Relaxed structures: P-4m2 HgCdTe2(112) [zincblende (110)] on I-42d CuGaS2(110)

2 cells of HgCdTe2(112) on 3 of CuGaS2(110), with [1-10] along [1-11]; the film is strained by −0.5% and −1.8% in the plane and +1.2% along its normal. The learned potential PET-MAD placed the film on the substrate, for up to three pairs of terminations. DFT then relaxed up to 6 Å on each side of the interface, with the rest of the substrate held and the rest of the film rigid, and the same atoms of each slab alone.

The interface (20 Cd, 36 Cu, 36 Ga, 20 Hg, 72 S and 40 Te atoms), relaxed in r2SCAN+rVV10:
224
Lattice="6.4373 0 0 0.2435 18.2918 0 0 0 57.6" pbc="T T F"
S 3.248 2.337 6.574
S 1.183 8.434 6.574
S 5.556 14.531 6.574
S 5.389 5.406 6.899
S 3.324 11.504 6.899
S 1.26 17.601 6.899
Ga 2.929 0.373 7.419
Cu 5.068 3.237 7.428
Ga 0.864 6.47 7.419
Cu 3.003 9.334 7.428
Ga 5.237 12.568 7.419
Cu 0.939 15.431 7.428
Cu 2.353 2.87 8.596
Cu 0.289 8.968 8.596
Cu 4.661 15.065 8.596
S 0.088 2.283 8.806
S 2.195 5.25 8.774
Ga 4.312 6.092 8.771
S 4.461 8.38 8.806
S 6.568 11.347 8.774
Ga 2.247 12.189 8.771
S 2.397 14.477 8.806
S 4.503 17.445 8.774
Ga 6.62 18.287 8.771
S 3.263 2.287 10.64
Cu 1.143 6.093 10.636
S 1.199 8.384 10.64
Cu 5.516 12.19 10.636
S 5.572 14.482 10.64
Cu 3.451 18.287 10.636
Ga 5.424 3.061 10.65
S 5.42 5.346 10.658
Ga 3.359 9.158 10.65
S 3.355 11.443 10.658
Ga 1.295 15.255 10.65
S 1.29 17.541 10.658
Cu 0 0 12.526
S 6.467 2.285 12.528
Ga 2.186 3.049 12.526
S 2.218 5.337 12.525
Cu 4.373 6.097 12.526
S 4.402 8.382 12.528
Ga 0.122 9.146 12.526
S 0.153 11.434 12.525
Cu 2.308 12.194 12.526
S 2.337 14.48 12.528
Ga 4.495 15.243 12.526
S 4.526 17.531 12.525
Ga 3.219 0 14.402
S 3.25 2.288 14.404
Cu 5.405 3.049 14.402
S 5.434 5.334 14.4
Ga 1.154 6.097 14.402
S 1.185 8.385 14.404
Cu 3.34 9.146 14.402
S 3.37 11.431 14.4
Ga 5.527 12.194 14.402
S 5.558 14.482 14.404
Cu 1.276 15.243 14.402
S 1.305 17.528 14.4
Ga 0 0 16.278
S 0.031 2.288 16.276
Cu 2.186 3.049 16.278
S 2.216 5.334 16.28
Ga 4.373 6.097 16.278
S 4.404 8.385 16.276
Cu 0.122 9.146 16.278
S 6.588 11.431 16.28
Ga 2.308 12.194 16.278
S 2.34 14.482 16.276
Cu 4.495 15.243 16.278
S 4.524 17.528 16.28
Cu 3.219 0 18.154
S 3.248 2.285 18.152
Ga 5.405 3.049 18.154
S 5.436 5.337 18.155
Cu 1.154 6.097 18.154
S 1.183 8.382 18.152
Ga 3.34 9.146 18.154
S 3.372 11.434 18.155
Cu 5.527 12.194 18.154
S 5.556 14.48 18.152
Ga 1.276 15.243 18.154
S 1.307 17.531 18.155
Cu 0 0 20.029
S 6.467 2.285 20.031
Ga 2.186 3.049 20.029
S 2.218 5.337 20.028
Cu 4.373 6.097 20.029
S 4.402 8.382 20.031
Ga 0.122 9.146 20.029
S 0.153 11.434 20.028
Cu 2.308 12.194 20.029
S 2.337 14.48 20.031
Ga 4.495 15.243 20.029
S 4.526 17.531 20.028
Ga 3.219 0 21.905
S 3.25 2.288 21.907
Cu 5.405 3.049 21.905
S 5.434 5.334 21.904
Ga 1.154 6.097 21.905
S 1.185 8.385 21.907
Cu 3.34 9.146 21.905
S 3.37 11.431 21.904
Ga 5.527 12.194 21.905
S 5.558 14.482 21.907
Cu 1.276 15.243 21.905
S 1.305 17.528 21.904
S 0.05 2.279 23.719
Cu 2.195 3.047 23.774
S 2.214 5.328 23.772
Ga 4.36 6.131 23.764
S 4.355 8.408 23.799
Cu 6.531 9.124 23.798
S 0.173 11.416 23.752
Ga 2.323 12.2 23.78
S 2.382 14.5 23.78
Cu 4.534 15.271 23.797
S 4.521 17.55 23.819
Ga 0.259 18.288 23.807
S 3.252 2.236 25.612
Ga 5.377 3.07 25.553
S 5.45 5.361 25.605
S 3.411 11.421 25.64
Cu 5.575 12.234 25.604
S 5.661 14.506 25.63
Cu 1.163 6.098 25.651
S 1.089 8.384 25.711
Ga 3.26 9.095 25.715
Ga 1.377 15.277 25.682
S 1.298 17.572 25.757
Cu 3.545 18.217 25.848
Cu 1.958 12.282 27.116
S 6.441 2.355 27.38
S 2.296 5.382 27.447
Cu 6.09 0.111 27.488
Ga 2.202 3.11 27.466
Cu 4.447 6.086 27.538
Ga 6.349 9.213 27.541
S 6.414 11.452 27.532
S 2.504 14.442 27.546
S 4.242 8.376 27.606
Ga 4.713 15.219 27.577
S 4.354 17.418 27.793
Te 5.593 4.807 29.45
Cd 1.786 16.014 29.594
Hg 2.847 2.328 29.724
Cd 1.561 6.148 29.791
Te 6.004 14.234 29.776
Hg 1.262 11.898 29.93
Te 0.472 0.236 29.953
Te 0.684 8.876 30.016
Hg 4.955 8.88 31.825
Hg 5.291 17.84 31.833
Te 3.214 11.309 31.907
Te 3.25 15.955 32.036
Cd 4.855 4.41 32.098
Te 3.201 6.662 32.053
Cd 4.717 13.616 32.257
Te 3.489 2.002 32.36
Cd 1.579 2.201 34.378
Te 6.392 4.482 34.384
Hg 1.611 6.765 34.386
Te 6.46 9.093 34.379
Cd 1.701 11.347 34.378
Te 6.514 13.628 34.384
Hg 1.733 15.911 34.386
Te 6.582 18.239 34.379
Te 3.143 2.209 36.723
Hg 4.8 4.491 36.724
Te 3.212 6.82 36.717
Cd 4.889 9.074 36.716
Te 3.265 11.355 36.723
Hg 4.921 13.637 36.724
Te 3.333 15.966 36.717
Cd 5.011 18.22 36.716
Hg 1.55 2.218 39.062
Te 6.4 4.546 39.056
Cd 1.64 6.8 39.054
Te 6.453 9.081 39.061
Hg 1.672 11.364 39.062
Te 6.522 13.692 39.056
Cd 1.762 15.946 39.054
Te 6.575 18.227 39.061
Te 3.151 2.273 41.394
Cd 4.828 4.527 41.392
Te 3.204 6.808 41.399
Hg 4.861 9.09 41.401
Te 3.273 11.419 41.394
Cd 4.95 13.673 41.392
Te 3.326 15.954 41.399
Hg 4.982 18.236 41.401
Te 6.34 0 43.732
Cd 1.58 2.253 43.731
Te 6.393 4.534 43.737
Hg 1.612 6.817 43.739
Te 6.461 9.145 43.732
Cd 1.701 11.399 43.731
Te 6.514 13.68 43.737
Hg 1.733 15.963 43.739
Te 3.144 2.261 46.076
Hg 4.8 4.543 46.077
Te 3.212 6.872 46.071
Cd 4.89 9.126 46.069
Te 3.266 11.407 46.076
Hg 4.922 13.689 46.077
Te 3.334 16.018 46.071
Cd 5.011 18.272 46.069
Te 6.395 0.018 48.365
Te 6.478 4.561 48.355
Te 6.517 9.164 48.365
Te 6.599 13.707 48.355
Hg 1.736 2.269 48.547
Cd 1.694 6.852 48.478
Hg 1.858 11.415 48.547
Cd 1.815 15.998 48.478
Cd 4.379 4.565 50.149
Cd 4.501 13.71 50.149
Hg 4.422 9.088 50.165
Hg 4.544 18.234 50.165
Te 3.04 2.285 51.014
Te 3.022 6.838 50.962
Te 3.162 11.43 51.014
Te 3.143 15.984 50.962

The strained slab of P-4m2 HgCdTe2(112) [zincblende (110)] alone (20 Cd, 20 Hg and 40 Te atoms), relaxed in r2SCAN+rVV10:
80
Lattice="6.4373 0 0 0.2435 18.2918 0 0 0 35.84" pbc="T T F"
Te 6.487 18.25 7.15
Te 6.262 4.547 7.199
Te 6.364 9.105 7.15
Te 6.384 13.693 7.199
Hg 1.122 2.245 8.008
Cd 1.197 6.799 8.02
Hg 1.243 11.39 8.007
Cd 1.32 15.945 8.021
Hg 5.045 9.085 9.602
Hg 5.168 18.23 9.601
Cd 4.897 4.513 9.651
Cd 5.019 13.658 9.65
Te 3.23 2.229 9.795
Te 3.293 6.828 9.808
Te 3.351 11.375 9.794
Te 3.416 15.975 9.809
Cd 1.586 2.208 12.069
Te 6.399 4.489 12.075
Hg 1.619 6.772 12.077
Te 6.468 9.101 12.07
Cd 1.708 11.354 12.069
Te 6.521 13.635 12.075
Hg 1.74 15.918 12.077
Te 6.59 18.246 12.07
Te 3.151 2.216 14.414
Hg 4.807 4.498 14.415
Te 3.219 6.827 14.409
Cd 4.896 9.081 14.407
Te 3.272 11.362 14.414
Hg 4.929 13.644 14.415
Te 3.341 15.973 14.409
Cd 5.018 18.227 14.407
Te 6.407 4.554 16.747
Cd 1.648 6.808 16.745
Te 6.529 13.7 16.747
Cd 1.769 15.953 16.745
Hg 1.558 2.225 16.754
Te 6.461 9.088 16.752
Hg 1.68 11.371 16.754
Te 6.582 18.234 16.752
Te 3.159 2.28 19.085
Cd 4.836 4.534 19.084
Te 3.212 6.815 19.09
Hg 4.868 9.098 19.092
Te 3.28 11.426 19.085
Cd 4.958 13.68 19.084
Te 3.333 15.961 19.09
Hg 4.99 18.243 19.092
Te 6.347 0.007 21.423
Cd 1.587 2.261 21.422
Te 6.4 4.542 21.429
Hg 1.619 6.824 21.43
Te 6.469 9.153 21.423
Cd 1.709 11.406 21.422
Te 6.522 13.687 21.429
Hg 1.741 15.97 21.43
Te 3.151 2.268 23.767
Hg 4.808 4.551 23.768
Te 3.22 6.879 23.762
Cd 4.897 9.133 23.76
Te 3.273 11.414 23.767
Hg 4.929 13.697 23.768
Te 3.341 16.025 23.762
Cd 5.019 18.279 23.76
Te 6.485 4.568 26.047
Te 6.607 13.714 26.047
Te 6.403 0.025 26.056
Te 6.525 9.171 26.056
Hg 1.744 2.276 26.238
Cd 1.701 6.859 26.169
Hg 1.865 11.422 26.238
Cd 1.823 16.005 26.169
Cd 4.386 4.572 27.84
Cd 4.508 13.718 27.84
Hg 4.43 9.095 27.856
Hg 4.551 18.241 27.856
Te 3.047 2.292 28.705
Te 3.029 6.845 28.654
Te 3.169 11.438 28.705
Te 3.151 15.991 28.654
